Relaxed structures from a DFT study of these cases:
- a single Cu adatom on bare β-Si3N4(0001)
- a 2-atom Cu cluster on bare β-Si3N4(0001)
- a 3-atom Cu cluster on bare β-Si3N4(0001)
- a 4-atom Cu cluster on bare β-Si3N4(0001)
- a 5-atom Cu cluster on bare β-Si3N4(0001)
- a 6-atom Cu cluster on bare β-Si3N4(0001)

They can include metastable forms and reference structures, such as a clean host or a free molecule. Learned potentials proposed many of the starting structures, and made any amorphous part.

A slab (Cu4H18N60Si45, net moment 2 μB), relaxed in PBEsol with the first 60 atoms held:
127
Lattice="13.1581 0 0 -6.5791 11.3953 0 0 0 25.8" pbc="T T F"
H 10.907 0.976 2
H 6.859 1.36 2
H 1.971 1.461 2
H 4.328 4.775 2
H 0.28 5.159 2
H 8.55 5.26 2
H -2.251 8.573 2
H 6.859 8.957 2
H 1.971 9.058 2
H 4.547 1.866 2.36
H -0.658 2.726 2.36
H 9.269 3.005 2.36
H -2.032 5.664 2.36
H 5.922 6.525 2.36
H 2.69 6.803 2.36
H 4.547 9.463 2.36
H -0.657 10.323 2.36
H -3.889 10.601 2.36
N 8.772 0 3.197
Si 10.487 0.212 3.197
Si 7.731 1.379 3.197
Si 1.52 2.207 3.197
N -0.204 2.392 3.197
N 4.609 2.426 3.197
N 8.752 2.779 3.197
N 2.193 3.798 3.197
Si 3.908 4.011 3.197
Si 1.152 5.177 3.197
Si 8.099 6.006 3.197
N -1.97 6.225 3.197
N 6.376 6.19 3.197
N 2.173 6.577 3.197
N -4.386 7.597 3.197
Si -2.672 7.809 3.197
Si 7.731 8.975 3.197
Si 1.52 9.804 3.197
N -0.204 9.989 3.197
N 4.609 10.023 3.197
N -4.406 10.375 3.197
N 4.386 0 4.649
N 10.985 1.02 4.649
N 1.97 1.372 4.649
N 6.782 1.406 4.649
Si 5.059 1.591 4.649
Si -1.152 2.42 4.649
Si 9.251 3.586 4.649
N -2.193 3.798 4.649
N 4.406 4.818 4.649
N 0.203 5.205 4.649
N 8.549 5.171 4.649
Si -1.52 5.39 4.649
Si 5.427 6.218 4.649
Si 2.672 7.384 4.649
N 4.386 7.597 4.649
N -2.173 8.617 4.649
N 1.97 8.969 4.649
N 6.782 9.003 4.649
Si 5.059 9.188 4.649
Si -1.152 10.017 4.649
Si -3.908 11.183 4.649
Si 10.503 0.191 6.085
Si 7.74 1.39 6.081
Si 1.478 2.208 6.081
N -0.244 2.355 6.127
N 4.649 2.426 6.114
N 8.731 2.812 6.112
N 2.185 3.792 6.144
Si 3.913 3.996 6.08
Si 1.154 5.202 6.112
Si 8.086 6.003 6.081
N -1.949 6.207 6.116
N 6.36 6.152 6.112
N 2.182 6.596 6.107
N -4.384 7.604 6.139
Si -2.648 7.789 6.105
Si 7.747 8.997 6.076
Si 1.504 9.792 6.117
N -0.219 9.992 6.1
N 4.662 10.019 6.12
N -4.426 10.423 6.126
N 2.199 11.39 6.143
N 6.792 1.304 7.55
N 4.324 4.847 7.547
N 8.629 5.224 7.549
N -2.19 8.622 7.544
N 4.354 0.035 7.593
N 10.901 1.016 7.57
N 1.973 1.435 7.574
Si 5.07 1.621 7.644
Si 9.235 3.576 7.645
N 10.953 3.785 7.603
N 0.222 5.179 7.575
Si -1.522 5.368 7.613
Si 5.437 6.202 7.638
Si 2.728 7.398 7.583
N 4.435 7.608 7.563
N 1.982 8.983 7.577
N 6.836 8.986 7.566
Si 5.091 9.198 7.646
Si -1.184 10.05 7.559
Si -3.928 11.233 7.618
Si -1.181 2.396 7.657
Si 7.968 1.382 8.787
Si 1.306 2.407 8.815
Si 3.804 3.807 8.793
Si 7.953 6.172 8.784
Si -5.184 8.999 8.813
Si 3.84 11.344 8.816
N 8.75 2.77 9.044
Si 1.175 5.309 9.045
N -1.977 6.209 9.045
N 6.363 6.199 9.047
N 2.358 6.513 8.999
N -0.229 10.15 8.975
N -0.281 2.391 9.087
N 4.59 2.417 9.051
Si -2.539 7.818 9.084
Si 1.417 9.712 9.088
N 4.653 9.975 9.076
N -4.342 10.395 9.088
N 2.154 3.822 9.312
N -4.35 7.583 9.286
N 2.189 11.338 9.314
Cu -2.703 9.909 10.002
Cu 1.483 7.689 10.206
Cu -0.538 6.3 10.253
Cu -0.636 8.786 10.255

A slab (Cu4H18N60Si45, net moment 2 μB), relaxed in rev-vdW-DF2 with the first 60 atoms held:
127
Lattice="13.1581 0 0 -6.5791 11.3953 0 0 0 25.8" pbc="T T F"
H 10.907 0.976 2
H 6.859 1.36 2
H 1.971 1.461 2
H 4.328 4.775 2
H 0.28 5.159 2
H 8.55 5.26 2
H -2.251 8.573 2
H 6.859 8.957 2
H 1.971 9.058 2
H 4.547 1.866 2.36
H -0.658 2.726 2.36
H 9.269 3.005 2.36
H -2.032 5.664 2.36
H 5.922 6.525 2.36
H 2.69 6.803 2.36
H 4.547 9.463 2.36
H -0.657 10.323 2.36
H -3.889 10.601 2.36
N 8.772 0 3.197
Si 10.487 0.212 3.197
Si 7.731 1.379 3.197
Si 1.52 2.207 3.197
N -0.204 2.392 3.197
N 4.609 2.426 3.197
N 8.752 2.779 3.197
N 2.193 3.798 3.197
Si 3.908 4.011 3.197
Si 1.152 5.177 3.197
Si 8.099 6.006 3.197
N -1.97 6.225 3.197
N 6.376 6.19 3.197
N 2.173 6.577 3.197
N -4.386 7.597 3.197
Si -2.672 7.809 3.197
Si 7.731 8.975 3.197
Si 1.52 9.804 3.197
N -0.204 9.989 3.197
N 4.609 10.023 3.197
N -4.406 10.375 3.197
N 4.386 0 4.649
N 10.985 1.02 4.649
N 1.97 1.372 4.649
N 6.782 1.406 4.649
Si 5.059 1.591 4.649
Si -1.152 2.42 4.649
Si 9.251 3.586 4.649
N -2.193 3.798 4.649
N 4.406 4.818 4.649
N 0.203 5.205 4.649
N 8.549 5.171 4.649
Si -1.52 5.39 4.649
Si 5.427 6.218 4.649
Si 2.672 7.384 4.649
N 4.386 7.597 4.649
N -2.173 8.617 4.649
N 1.97 8.969 4.649
N 6.782 9.003 4.649
Si 5.059 9.188 4.649
Si -1.152 10.017 4.649
Si -3.908 11.183 4.649
Si 10.504 0.191 6.09
Si 7.741 1.392 6.087
Si 1.478 2.208 6.087
N -0.245 2.357 6.132
N 4.651 2.423 6.121
N 8.732 2.815 6.12
N 2.185 3.792 6.143
Si 3.915 3.993 6.086
Si 1.153 5.203 6.117
Si 8.084 6.004 6.087
N -1.945 6.208 6.123
N 6.357 6.152 6.119
N 2.182 6.599 6.113
N -4.383 7.604 6.139
Si -2.645 7.791 6.113
Si 7.747 8.997 6.081
Si 1.503 9.79 6.123
N -0.222 9.989 6.107
N 4.66 10.017 6.125
N -4.425 10.424 6.131
N 2.199 11.389 6.142
N 4.356 0.03 7.604
N 10.904 1.013 7.58
N 6.801 1.308 7.563
N 1.971 1.434 7.584
N 10.954 3.789 7.614
N 4.325 4.836 7.56
N 0.227 5.181 7.588
N 8.622 5.23 7.562
Si -1.517 5.374 7.628
Si 5.432 6.196 7.649
Si 2.721 7.398 7.596
N 4.431 7.605 7.573
N -2.194 8.621 7.562
N 1.981 8.986 7.589
N 6.834 8.984 7.572
Si -1.181 10.045 7.575
Si -3.929 11.233 7.629
Si 5.077 1.615 7.655
Si -1.182 2.396 7.666
Si 9.233 3.586 7.657
Si 5.091 9.195 7.653
Si 7.958 1.396 8.823
Si 1.311 2.385 8.849
Si 3.823 3.806 8.828
Si 7.948 6.158 8.819
Si 7.945 9.006 8.845
Si 3.858 11.357 8.849
N 2.349 6.517 9.016
N -0.223 10.144 8.991
N -0.281 2.391 9.1
N 4.599 2.406 9.071
N 8.752 2.783 9.063
Si 1.178 5.302 9.065
N -1.973 6.213 9.065
N 6.353 6.195 9.066
Si -2.547 7.819 9.105
Si 1.423 9.719 9.105
N 4.656 9.973 9.088
N -4.357 10.399 9.101
N 2.162 3.811 9.323
N -4.364 7.587 9.296
N 2.197 11.35 9.325
Cu -2.748 9.902 10.107
Cu -0.536 6.248 10.322
Cu 1.52 7.714 10.277
Cu -0.646 8.791 10.318

A slab (Cu4H18N60Si45, net moment 2 μB), relaxed in PBEsol with the first 60 atoms held:
127
Lattice="13.1581 0 0 -6.5791 11.3953 0 0 0 25.8" pbc="T T F"
H 10.907 0.976 2
H 6.859 1.36 2
H 1.971 1.461 2
H 4.328 4.775 2
H 0.28 5.159 2
H 8.55 5.26 2
H -2.251 8.573 2
H 6.859 8.957 2
H 1.971 9.058 2
H 4.547 1.866 2.36
H -0.658 2.726 2.36
H 9.269 3.005 2.36
H -2.032 5.664 2.36
H 5.922 6.525 2.36
H 2.69 6.803 2.36
H 4.547 9.463 2.36
H -0.657 10.323 2.36
H -3.889 10.601 2.36
N 8.772 0 3.197
Si 10.487 0.212 3.197
Si 7.731 1.379 3.197
Si 1.52 2.207 3.197
N -0.204 2.392 3.197
N 4.609 2.426 3.197
N 8.752 2.779 3.197
N 2.193 3.798 3.197
Si 3.908 4.011 3.197
Si 1.152 5.177 3.197
Si 8.099 6.006 3.197
N -1.97 6.225 3.197
N 6.376 6.19 3.197
N 2.173 6.577 3.197
N -4.386 7.597 3.197
Si -2.672 7.809 3.197
Si 7.731 8.975 3.197
Si 1.52 9.804 3.197
N -0.204 9.989 3.197
N 4.609 10.023 3.197
N -4.406 10.375 3.197
N 4.386 0 4.649
N 10.985 1.02 4.649
N 1.97 1.372 4.649
N 6.782 1.406 4.649
Si 5.059 1.591 4.649
Si -1.152 2.42 4.649
Si 9.251 3.586 4.649
N -2.193 3.798 4.649
N 4.406 4.818 4.649
N 0.203 5.205 4.649
N 8.549 5.171 4.649
Si -1.52 5.39 4.649
Si 5.427 6.218 4.649
Si 2.672 7.384 4.649
N 4.386 7.597 4.649
N -2.173 8.617 4.649
N 1.97 8.969 4.649
N 6.782 9.003 4.649
Si 5.059 9.188 4.649
Si -1.152 10.017 4.649
Si -3.908 11.183 4.649
Si 10.496 0.201 6.082
Si 7.739 1.397 6.102
Si 1.504 2.205 6.082
N -0.222 2.347 6.115
N 4.625 2.412 6.11
N 8.757 2.8 6.11
N 2.19 3.804 6.136
Si 3.919 3.994 6.102
Si 1.166 5.207 6.083
Si 8.079 6.004 6.102
N -1.915 6.215 6.125
N 6.355 6.184 6.11
N 2.154 6.629 6.125
N -4.38 7.597 6.136
Si -2.653 7.782 6.083
Si 7.736 8.99 6.082
Si 1.486 9.802 6.083
N -0.239 9.946 6.125
N 4.657 10.03 6.115
N -4.436 10.414 6.115
N 2.19 11.39 6.137
N 10.885 1.069 7.554
N 2.062 1.434 7.554
N 6.794 1.366 7.553
Si 5.057 1.542 7.579
Si -1.135 2.408 7.645
Si 9.294 3.609 7.579
N -2.157 3.803 7.586
N 4.364 4.828 7.553
N 0.256 5.141 7.572
N 8.578 5.202 7.553
Si 5.385 6.245 7.579
N 4.364 7.626 7.586
N -2.256 8.603 7.572
N 6.79 8.892 7.554
N 1.999 9.047 7.572
Si 5.061 9.209 7.645
Si -3.927 11.175 7.645
N -2.207 11.362 7.586
Si -1.478 5.39 7.653
Si 2.65 7.421 7.653
Si -1.173 9.98 7.653
Si 10.378 0.008 8.787
Si 1.397 2.404 8.787
Si 1.424 5.251 8.811
Si -2.744 7.536 8.811
Si 7.962 8.984 8.787
Si 1.319 10.004 8.811
Si 7.706 1.512 9.034
N -0.195 2.406 9.046
N 4.592 2.362 9.012
N 8.816 2.796 9.012
Si 4.035 3.965 9.034
Si 7.995 5.918 9.033
N 6.328 6.237 9.012
N 4.593 10.024 9.046
N -4.398 10.361 9.046
N -1.942 6.164 9.08
N 2.212 6.631 9.08
N -0.27 9.995 9.08
N 8.724 0.052 9.303
N 2.261 3.814 9.303
N 8.751 7.53 9.303
Cu 5.941 2.538 10.301
Cu 7.989 3.876 10.301
Cu 5.806 4.981 10.302
Cu 6.579 3.798 12.184

A slab (Cu4H18N60Si45, net moment 2 μB), relaxed in rev-vdW-DF2 with the first 60 atoms held:
127
Lattice="13.1581 0 0 -6.5791 11.3953 0 0 0 25.8" pbc="T T F"
H 10.907 0.976 2
H 6.859 1.36 2
H 1.971 1.461 2
H 4.328 4.775 2
H 0.28 5.159 2
H 8.55 5.26 2
H -2.251 8.573 2
H 6.859 8.957 2
H 1.971 9.058 2
H 4.547 1.866 2.36
H -0.658 2.726 2.36
H 9.269 3.005 2.36
H -2.032 5.664 2.36
H 5.922 6.525 2.36
H 2.69 6.803 2.36
H 4.547 9.463 2.36
H -0.657 10.323 2.36
H -3.889 10.601 2.36
N 8.772 0 3.197
Si 10.487 0.212 3.197
Si 7.731 1.379 3.197
Si 1.52 2.207 3.197
N -0.204 2.392 3.197
N 4.609 2.426 3.197
N 8.752 2.779 3.197
N 2.193 3.798 3.197
Si 3.908 4.011 3.197
Si 1.152 5.177 3.197
Si 8.099 6.006 3.197
N -1.97 6.225 3.197
N 6.376 6.19 3.197
N 2.173 6.577 3.197
N -4.386 7.597 3.197
Si -2.672 7.809 3.197
Si 7.731 8.975 3.197
Si 1.52 9.804 3.197
N -0.204 9.989 3.197
N 4.609 10.023 3.197
N -4.406 10.375 3.197
N 4.386 0 4.649
N 10.985 1.02 4.649
N 1.97 1.372 4.649
N 6.782 1.406 4.649
Si 5.059 1.591 4.649
Si -1.152 2.42 4.649
Si 9.251 3.586 4.649
N -2.193 3.798 4.649
N 4.406 4.818 4.649
N 0.203 5.205 4.649
N 8.549 5.171 4.649
Si -1.52 5.39 4.649
Si 5.427 6.218 4.649
Si 2.672 7.384 4.649
N 4.386 7.597 4.649
N -2.173 8.617 4.649
N 1.97 8.969 4.649
N 6.782 9.003 4.649
Si 5.059 9.188 4.649
Si -1.152 10.017 4.649
Si -3.908 11.183 4.649
Si 10.496 0.199 6.088
Si 7.737 1.399 6.108
Si 1.503 2.206 6.088
N -0.224 2.35 6.121
N 4.627 2.411 6.114
N 8.756 2.802 6.114
N 2.19 3.805 6.136
Si 3.921 3.995 6.109
Si 1.165 5.21 6.089
Si 8.078 6.002 6.109
N -1.916 6.212 6.13
N 6.353 6.182 6.114
N 2.157 6.63 6.13
N -4.379 7.596 6.136
Si -2.65 7.781 6.089
Si 7.737 8.991 6.088
Si 1.485 9.8 6.089
N -0.241 9.948 6.13
N 4.656 10.026 6.121
N -4.432 10.415 6.121
N 2.188 11.39 6.136
N 10.885 1.059 7.567
N 2.054 1.439 7.567
N 6.799 1.371 7.567
Si 5.061 1.547 7.591
Si 9.288 3.61 7.591
N -2.161 3.802 7.596
N 4.367 4.822 7.567
N 0.257 5.14 7.582
N 8.572 5.203 7.567
Si 5.388 6.239 7.591
N 4.367 7.623 7.596
N -2.257 8.603 7.582
N 6.798 8.897 7.567
N 1.999 9.048 7.582
N -2.206 11.365 7.596
Si -1.141 2.402 7.655
Si -1.475 5.388 7.663
Si 2.65 7.424 7.663
Si 5.069 9.206 7.655
Si -1.175 9.979 7.663
Si -3.929 11.182 7.655
Si 10.393 0.011 8.821
Si 1.392 2.389 8.821
Si 1.406 5.258 8.845
Si -2.728 7.549 8.844
Si 7.952 8.995 8.821
Si 1.322 9.984 8.845
N 4.593 2.364 9.029
N 8.814 2.795 9.029
N 6.33 6.236 9.029
Si 7.708 1.507 9.055
N -0.204 2.403 9.064
Si 4.03 3.967 9.055
Si 7.999 5.922 9.055
N -1.944 6.161 9.095
N 2.215 6.632 9.095
N -0.272 9.997 9.095
N 4.6 10.017 9.064
N -4.397 10.371 9.064
N 8.729 0.041 9.319
N 2.249 3.815 9.319
N 8.758 7.54 9.319
Cu 5.944 2.512 10.356
Cu 8.011 3.891 10.356
Cu 5.782 4.992 10.356
Cu 6.579 3.798 12.269

A slab (Cu5H18N60Si45, net moment 1 μB), relaxed in r2SCAN+rVV10 with the first 60 atoms held:
128
Lattice="13.1581 0 0 -6.5791 11.3953 0 0 0 25.8" pbc="T T F"
H 10.907 0.976 2
H 6.859 1.36 2
H 1.971 1.461 2
H 4.328 4.775 2
H 0.28 5.159 2
H 8.55 5.26 2
H -2.251 8.573 2
H 6.859 8.957 2
H 1.971 9.058 2
H 4.547 1.866 2.36
H -0.658 2.726 2.36
H 9.269 3.005 2.36
H -2.032 5.664 2.36
H 5.922 6.525 2.36
H 2.69 6.803 2.36
H 4.547 9.463 2.36
H -0.657 10.323 2.36
H -3.889 10.601 2.36
N 8.772 0 3.197
Si 10.487 0.212 3.197
Si 7.731 1.379 3.197
Si 1.52 2.207 3.197
N -0.204 2.392 3.197
N 4.609 2.426 3.197
N 8.752 2.779 3.197
N 2.193 3.798 3.197
Si 3.908 4.011 3.197
Si 1.152 5.177 3.197
Si 8.099 6.006 3.197
N -1.97 6.225 3.197
N 6.376 6.19 3.197
N 2.173 6.577 3.197
N -4.386 7.597 3.197
Si -2.672 7.809 3.197
Si 7.731 8.975 3.197
Si 1.52 9.804 3.197
N -0.204 9.989 3.197
N 4.609 10.023 3.197
N -4.406 10.375 3.197
N 4.386 0 4.649
N 10.985 1.02 4.649
N 1.97 1.372 4.649
N 6.782 1.406 4.649
Si 5.059 1.591 4.649
Si -1.152 2.42 4.649
Si 9.251 3.586 4.649
N -2.193 3.798 4.649
N 4.406 4.818 4.649
N 0.203 5.205 4.649
N 8.549 5.171 4.649
Si -1.52 5.39 4.649
Si 5.427 6.218 4.649
Si 2.672 7.384 4.649
N 4.386 7.597 4.649
N -2.173 8.617 4.649
N 1.97 8.969 4.649
N 6.782 9.003 4.649
Si 5.059 9.188 4.649
Si -1.152 10.017 4.649
Si -3.908 11.183 4.649
N 8.771 0.013 6.133
Si 10.507 0.202 6.115
Si 7.75 1.411 6.075
Si 1.487 2.195 6.107
N -0.228 2.39 6.107
N 4.659 2.411 6.125
N 8.738 2.827 6.116
N 2.203 3.793 6.13
Si 3.919 3.972 6.065
Si 1.164 5.191 6.071
Si 8.076 6.011 6.068
N 6.351 6.15 6.114
N -1.936 6.223 6.108
N 2.158 6.608 6.107
N 8.766 7.596 6.129
Si -2.663 7.793 6.074
Si 7.734 9.004 6.104
Si 1.497 9.813 6.07
N -0.228 9.966 6.109
N 4.609 10.005 6.09
N -4.397 10.394 6.102
N 1.979 1.397 7.55
N 0.225 5.132 7.536
N -2.254 8.646 7.541
N 2.022 9.03 7.53
N 6.78 8.984 7.535
N 4.403 -0.001 7.619
N 10.97 1.008 7.575
N 6.831 1.361 7.564
Si 5.109 1.564 7.617
Si -1.172 2.435 7.603
Si 9.245 3.615 7.64
N -2.205 3.818 7.582
N 4.383 4.773 7.552
N 8.55 5.227 7.551
Si -1.504 5.395 7.631
Si 5.4 6.182 7.597
Si 2.642 7.402 7.627
N 4.371 7.545 7.567
Si 5.038 9.14 7.551
Si -1.143 9.994 7.639
Si -3.901 11.191 7.586
Si 8.005 1.459 8.804
Si 3.82 3.787 8.794
Si 1.371 5.241 8.777
Si 7.957 6.185 8.8
Si -2.746 7.592 8.775
Si 1.397 10.002 8.78
N 4.436 9.889 8.941
N -0.197 2.486 9.004
N -1.958 6.217 9.023
N 2.186 6.602 9.031
N -0.194 10 9.025
N -4.377 10.336 8.984
Si 10.62 0.13 9.075
Si 1.45 2.132 9.08
N 4.617 2.38 9.066
N 8.757 2.853 9.053
N 6.332 6.21 9.055
Si 7.654 9.082 9.079
N 8.812 0.027 9.282
N 2.187 3.809 9.252
N -4.396 7.612 9.259
Cu 5.936 7.863 10.016
Cu 3.357 1.285 10.077
Cu 12.289 1.198 10.238
Cu 5.865 10.204 10.215
Cu 1.357 0.082 10.295

A slab (Cu5H18N60Si45, net moment 1 μB), relaxed in r2SCAN+rVV10 with the first 60 atoms held:
128
Lattice="13.1581 0 0 -6.5791 11.3953 0 0 0 25.8" pbc="T T F"
H 10.907 0.976 2
H 6.859 1.36 2
H 1.971 1.461 2
H 4.328 4.775 2
H 0.28 5.159 2
H 8.55 5.26 2
H -2.251 8.573 2
H 6.859 8.957 2
H 1.971 9.058 2
H 4.547 1.866 2.36
H -0.658 2.726 2.36
H 9.269 3.005 2.36
H -2.032 5.664 2.36
H 5.922 6.525 2.36
H 2.69 6.803 2.36
H 4.547 9.463 2.36
H -0.657 10.323 2.36
H -3.889 10.601 2.36
N 8.772 0 3.197
Si 10.487 0.212 3.197
Si 7.731 1.379 3.197
Si 1.52 2.207 3.197
N -0.204 2.392 3.197
N 4.609 2.426 3.197
N 8.752 2.779 3.197
N 2.193 3.798 3.197
Si 3.908 4.011 3.197
Si 1.152 5.177 3.197
Si 8.099 6.006 3.197
N -1.97 6.225 3.197
N 6.376 6.19 3.197
N 2.173 6.577 3.197
N -4.386 7.597 3.197
Si -2.672 7.809 3.197
Si 7.731 8.975 3.197
Si 1.52 9.804 3.197
N -0.204 9.989 3.197
N 4.609 10.023 3.197
N -4.406 10.375 3.197
N 4.386 0 4.649
N 10.985 1.02 4.649
N 1.97 1.372 4.649
N 6.782 1.406 4.649
Si 5.059 1.591 4.649
Si -1.152 2.42 4.649
Si 9.251 3.586 4.649
N -2.193 3.798 4.649
N 4.406 4.818 4.649
N 0.203 5.205 4.649
N 8.549 5.171 4.649
Si -1.52 5.39 4.649
Si 5.427 6.218 4.649
Si 2.672 7.384 4.649
N 4.386 7.597 4.649
N -2.173 8.617 4.649
N 1.97 8.969 4.649
N 6.782 9.003 4.649
Si 5.059 9.188 4.649
Si -1.152 10.017 4.649
Si -3.908 11.183 4.649
Si 10.498 0.173 6.064
Si 7.743 1.393 6.071
Si 1.497 2.213 6.069
N -0.228 2.35 6.114
N 4.644 2.424 6.108
N 8.736 2.81 6.106
N 2.187 3.797 6.129
Si 3.917 3.994 6.074
Si 1.155 5.206 6.104
Si 8.076 6.015 6.07
N -1.971 6.206 6.09
N 6.351 6.167 6.108
N 2.183 6.596 6.102
N -4.387 7.609 6.133
Si -2.65 7.798 6.116
Si 7.751 9.007 6.075
Si 1.487 9.793 6.106
N -0.229 9.987 6.107
N 4.659 10.008 6.124
N -4.421 10.424 6.117
N 2.202 11.391 6.13
N 6.804 1.334 7.537
N 4.323 4.849 7.541
N 0.201 5.189 7.535
N 8.6 5.231 7.53
Si -1.542 5.34 7.55
N 1.98 8.995 7.547
N 4.374 0.019 7.584
N 10.964 0.973 7.552
N 1.97 1.43 7.553
Si 5.075 1.597 7.631
Si -1.18 2.383 7.595
Si 9.22 3.604 7.625
N 10.95 3.745 7.564
Si 5.436 6.196 7.639
Si 2.679 7.395 7.585
N 4.403 7.597 7.619
N -2.186 8.602 7.578
N 6.832 8.958 7.564
Si 5.11 9.161 7.617
Si -1.171 10.031 7.605
Si -3.913 11.212 7.642
Si 7.952 1.442 8.776
Si 1.376 2.392 8.8
Si 3.83 3.796 8.775
Si 7.975 6.203 8.779
Si -5.151 9.055 8.803
Si 3.822 11.383 8.795
N -2.146 6.083 8.941
N 4.618 2.42 9.022
N 8.768 2.803 9.03
N 6.384 6.201 9.024
N 2.203 6.543 8.985
N -0.193 10.088 9.003
N -0.248 2.416 9.052
Si 1.073 5.29 9.082
Si -2.537 7.72 9.079
Si 1.453 9.731 9.077
N 4.618 9.975 9.065
N -4.402 10.449 9.053
N 8.768 0.01 9.251
N 2.182 3.818 9.262
N -4.346 7.621 9.282
Cu -0.667 4.074 10
Cu 3.355 8.868 10.066
Cu -0.714 6.416 10.212
Cu -0.877 8.804 10.239
Cu 1.347 7.676 10.297

A slab (Cu5H18N60Si45, net moment 1 μB), relaxed in r2SCAN+rVV10 with the first 60 atoms held:
128
Lattice="13.1581 0 0 -6.5791 11.3953 0 0 0 25.8" pbc="T T F"
H 10.907 0.976 2
H 6.859 1.36 2
H 1.971 1.461 2
H 4.328 4.775 2
H 0.28 5.159 2
H 8.55 5.26 2
H -2.251 8.573 2
H 6.859 8.957 2
H 1.971 9.058 2
H 4.547 1.866 2.36
H -0.658 2.726 2.36
H 9.269 3.005 2.36
H -2.032 5.664 2.36
H 5.922 6.525 2.36
H 2.69 6.803 2.36
H 4.547 9.463 2.36
H -0.657 10.323 2.36
H -3.889 10.601 2.36
N 8.772 0 3.197
Si 10.487 0.212 3.197
Si 7.731 1.379 3.197
Si 1.52 2.207 3.197
N -0.204 2.392 3.197
N 4.609 2.426 3.197
N 8.752 2.779 3.197
N 2.193 3.798 3.197
Si 3.908 4.011 3.197
Si 1.152 5.177 3.197
Si 8.099 6.006 3.197
N -1.97 6.225 3.197
N 6.376 6.19 3.197
N 2.173 6.577 3.197
N -4.386 7.597 3.197
Si -2.672 7.809 3.197
Si 7.731 8.975 3.197
Si 1.52 9.804 3.197
N -0.204 9.989 3.197
N 4.609 10.023 3.197
N -4.406 10.375 3.197
N 4.386 0 4.649
N 10.985 1.02 4.649
N 1.97 1.372 4.649
N 6.782 1.406 4.649
Si 5.059 1.591 4.649
Si -1.152 2.42 4.649
Si 9.251 3.586 4.649
N -2.193 3.798 4.649
N 4.406 4.818 4.649
N 0.203 5.205 4.649
N 8.549 5.171 4.649
Si -1.52 5.39 4.649
Si 5.427 6.218 4.649
Si 2.672 7.384 4.649
N 4.386 7.597 4.649
N -2.173 8.617 4.649
N 1.97 8.969 4.649
N 6.782 9.003 4.649
Si 5.059 9.188 4.649
Si -1.152 10.017 4.649
Si -3.908 11.183 4.649
Si 10.493 0.192 6.073
Si 7.74 1.402 6.1
Si 1.502 2.207 6.074
N -0.222 2.353 6.109
N 4.628 2.408 6.109
N 8.762 2.799 6.101
N 2.194 3.805 6.124
Si 3.929 3.986 6.098
Si 1.172 5.2 6.067
Si 8.08 6.004 6.101
N -1.918 6.219 6.115
N 6.359 6.193 6.094
N 2.155 6.627 6.123
N -4.381 7.597 6.126
Si -2.656 7.784 6.076
Si 7.742 8.994 6.074
Si 1.476 9.806 6.074
N -0.243 9.952 6.12
N 4.651 10.02 6.111
N -4.426 10.412 6.109
N 2.187 11.386 6.128
N 10.895 1.043 7.54
N 2.042 1.43 7.541
N 4.382 4.821 7.532
N 8.575 5.198 7.548
N 6.801 8.91 7.545
N 6.804 1.375 7.551
Si 5.066 1.568 7.601
Si -1.154 2.397 7.631
Si 9.3 3.611 7.571
N -2.151 3.806 7.566
N 0.259 5.179 7.553
Si -1.484 5.391 7.636
Si 5.394 6.237 7.552
Si 2.656 7.44 7.614
N 4.362 7.623 7.599
N -2.255 8.608 7.558
N 1.974 9.035 7.568
Si 5.078 9.208 7.638
Si -1.188 9.993 7.646
Si -3.921 11.186 7.636
N -2.204 11.384 7.597
Si 10.382 0.005 8.782
Si 1.365 2.366 8.775
Si 1.391 5.199 8.795
Si -2.724 7.55 8.805
Si -5.187 8.99 8.778
Si 1.305 10.007 8.802
N 6.367 6.299 8.946
Si 7.735 1.525 9.019
N -0.22 2.384 9.027
N 4.65 2.43 9.017
N 8.865 2.766 8.98
Si 8.008 5.926 9.039
N 4.586 10.017 9.028
N -4.408 10.372 9.023
Si 4.042 4.01 9.065
N -1.918 6.184 9.05
N 2.224 6.59 9.065
N -0.275 9.979 9.06
N 2.223 3.779 9.247
N 8.727 0.037 9.275
N 8.776 7.546 9.277
Cu 3.825 6.063 10.056
Cu 6.029 2.522 10.306
Cu 8.062 3.913 10.265
Cu 5.938 5.048 10.319
Cu 6.657 3.831 12.169
